Relaxed surfaces of MgMnTe2 (I-42d)

Miller indices refer to the conventional cell with roughly a = 6.4 Å, c = 12.8 Å. A slab's termination, or an adsorbate's site, needn't be the most stable one. Unless it was free, the lattice is the bulk crystal's, which may come from another functional.

A (110) slab (6 Mg, 6 Mn and 12 Te atoms), relaxed in r2SCAN:
24
Lattice="7.8191 0 0 -2.5841 7.3798 0 0 0 25.7056" pbc="T T F"
Te 3.902 2.818 7.035
Te -1.345 6.46 6.994
Mg 3.588 0.209 7.777
Mn 6.198 3.933 7.808
Mn 2.742 3.615 9.341
Mg -2.507 7.319 9.349
Te 0.137 2.739 9.475
Te 2.692 6.351 9.561
Te 3.991 2.677 11.623
Te -1.193 6.432 11.7
Mg -1.189 3.624 11.785
Mn 1.404 7.317 11.783
Mg 2.72 3.624 13.919
Mn -2.506 7.317 13.922
Te 2.717 6.432 14.004
Te 0.081 2.677 14.082
Te -1.217 6.352 16.144
Te 4.047 2.74 16.231
Mn -1.168 3.616 16.364
Mg 1.403 7.32 16.355
Mg 7.498 0.211 17.928
Mn 2.288 3.933 17.897
Te -0.008 2.82 18.671
Te 2.565 6.461 18.711

A (102) slab (10 Mg, 10 Mn and 20 Te atoms), relaxed in r2SCAN:
40
Lattice="6.3979 0 0 0 18.0672 0 0 0 23.4289" pbc="T T F"
Te 4.777 2.3 7.009
Te 4.733 11.245 7.043
Te 4.709 15.807 7.002
Te 4.815 6.774 7.051
Mg 6.026 13.543 7.732
Mg 6.037 18.065 7.734
Mn 6.035 4.52 7.786
Mn 6.01 9.037 7.794
Mg 3.343 2.254 9.376
Mg 3.346 6.78 9.401
Te 1.738 9.074 9.445
Mn 3.366 11.283 9.378
Te 1.79 13.534 9.438
Mn 3.358 15.792 9.354
Te 1.697 4.518 9.516
Te 1.744 18.014 9.502
Te 4.947 2.243 11.715
Mn 0.108 4.507 11.734
Mg 0.145 9.024 11.731
Te 4.855 11.277 11.714
Mg 0.144 13.53 11.697
Te 4.9 15.816 11.656
Mn 0.107 18.046 11.695
Te 4.9 6.738 11.772
Te 1.745 4.54 13.928
Te 1.696 18.035 13.914
Te 1.79 9.02 13.991
Mn 3.367 11.271 14.05
Te 1.738 13.48 13.983
Mg 3.346 15.774 14.029
Mg 3.343 2.232 14.054
Mn 3.359 6.762 14.075
Mn 6.01 13.518 15.635
Mn 6.035 18.034 15.645
Mg 6.037 4.488 15.696
Mg 6.027 9.011 15.697
Te 4.776 2.186 16.421
Te 4.711 6.746 16.427
Te 4.735 11.309 16.385
Te 4.814 15.78 16.379

A (100) slab (8 Mg, 8 Mn and 16 Te atoms), relaxed in r2SCAN:
32
Lattice="6.3979 0 0 0 12.7549 0 0 0 27.1159" pbc="T T F"
Te 4.992 4.848 8.737
Te 1.603 7.98 8.675
Te 4.811 11.32 8.787
Te 1.385 1.334 8.892
Mg 3.235 3.082 9.672
Mn 3.171 9.657 9.955
Mg 3.248 6.401 10.202
Mg 6.396 9.577 10.219
Mn 0.011 3.169 10.305
Mn 3.158 12.695 10.372
Te 4.692 1.666 11.941
Te 1.656 4.731 11.914
Te 4.739 8.068 12.003
Te 1.703 11.035 12.039
Mn 0.039 6.397 13.359
Mg 6.359 12.743 13.419
Mg 3.16 3.202 13.697
Mn 3.237 9.546 13.758
Te 4.902 4.908 15.078
Te 1.54 7.875 15.115
Te 1.493 1.523 15.175
Te 4.855 11.213 15.202
Mn 6.358 3.248 16.745
Mn 3.21 0.02 16.811
Mg 3.197 6.366 16.898
Mg 0.048 9.542 16.914
Mn 6.37 6.287 17.162
Mg 0.035 0.106 17.442
Te 4.585 1.854 18.225
Te 1.612 4.624 18.331
Te 4.802 7.963 18.442
Te 1.792 11.096 18.38

A (103) slab (12 Mg, 12 Mn and 24 Te atoms), relaxed in r2SCAN:
48
Lattice="6.3979 0 0 0 23.0454 0 0 0 24.9432" pbc="T T F"
Te 1.701 7.511 6.969
Te 1.556 12.01 7.838
Te 4.878 0.377 8.136
Mn 2.732 9.575 8.062
Te 4.519 5.065 8.722
Te 1.577 16.481 8.693
Mg 5.867 2.803 8.971
Mg 0.087 7.049 9.046
Mg 2.854 14.067 8.973
Te 4.912 9.354 9.746
Te 1.719 20.863 9.74
Mn 0.125 11.496 10.027
Mg 2.912 18.384 10.038
Mn 0.067 22.974 10.186
Mn 3.327 23.036 10.275
Te 1.66 2.171 10.699
Te 5.038 13.749 10.655
Mn 0.208 15.969 10.96
Mn 3.349 4.608 11.072
Te 1.505 6.567 11.577
Te 5.019 18.083 11.756
Mg 3.309 8.654 11.858
Mg 0.236 20.365 12.085
Te 1.708 11.007 12.436
Te 4.907 22.579 12.504
Mg 3.435 13.221 12.855
Mg 0.109 1.887 13.082
Te 1.821 15.504 13.183
Te 4.704 3.975 13.36
Mn 0.151 5.934 13.867
Mn 3.406 17.618 13.979
Te 4.86 8.371 14.24
Te 1.838 19.838 14.285
Mn 0.129 10.55 14.665
Mn 3.266 10.613 14.754
Mg 6.111 15.203 14.9
Mn 3.325 22.09 14.912
Te 1.714 1.187 15.193
Te 4.919 12.723 15.199
Mg 3.286 3.494 15.891
Mg 2.671 7.739 15.971
Mg 6.052 19.52 15.966
Te 1.32 5.478 16.216
Te 4.775 17.106 16.247
Te 1.68 10.164 16.804
Mn 5.93 0.967 16.874
Te 4.755 21.577 17.102
Te 4.903 3.033 17.965
